Relaxed structures from a DFT study of gaseous Sb(vinyl); name: vinylantimony

They can include metastable forms and fragments. An ion may have rearranged or come apart. Learned potentials proposed many of the starting structures.

The neutral form of Sb(vinyl) (2 C, 3 H and 1 Sb atoms, triplet), relaxed in ωB97X-D3(BJ):
6
pbc="F F F"
Sb 1.572 1.676 -0.608
C -0.273 -0.703 -0.137
C 0.041 0.527 0.273
H 0.249 -1.187 -0.958
H -1.071 -1.276 0.33
H -0.518 0.962 1.099

The cation of Sb(vinyl) (2 C, 3 H and 1 Sb atoms, charge +1, doublet), relaxed in ωB97X-D3(BJ):
6
pbc="F F F"
Sb 1.548 1.559 -0.626
C -0.261 -0.685 -0.141
C 0.025 0.557 0.3
H 0.284 -1.158 -0.954
H -1.061 -1.273 0.305
H -0.536 1.001 1.116

The anion of Sb(vinyl) (2 C, 3 H and 1 Sb atoms, charge -1, doublet), relaxed in ωB97X-D3(BJ):
6
pbc="F F F"
Sb 1.605 1.775 -0.554
C -0.291 -0.727 -0.135
C 0.074 0.512 0.223
H 0.21 -1.261 -0.94
H -1.104 -1.258 0.361
H -0.494 0.959 1.045
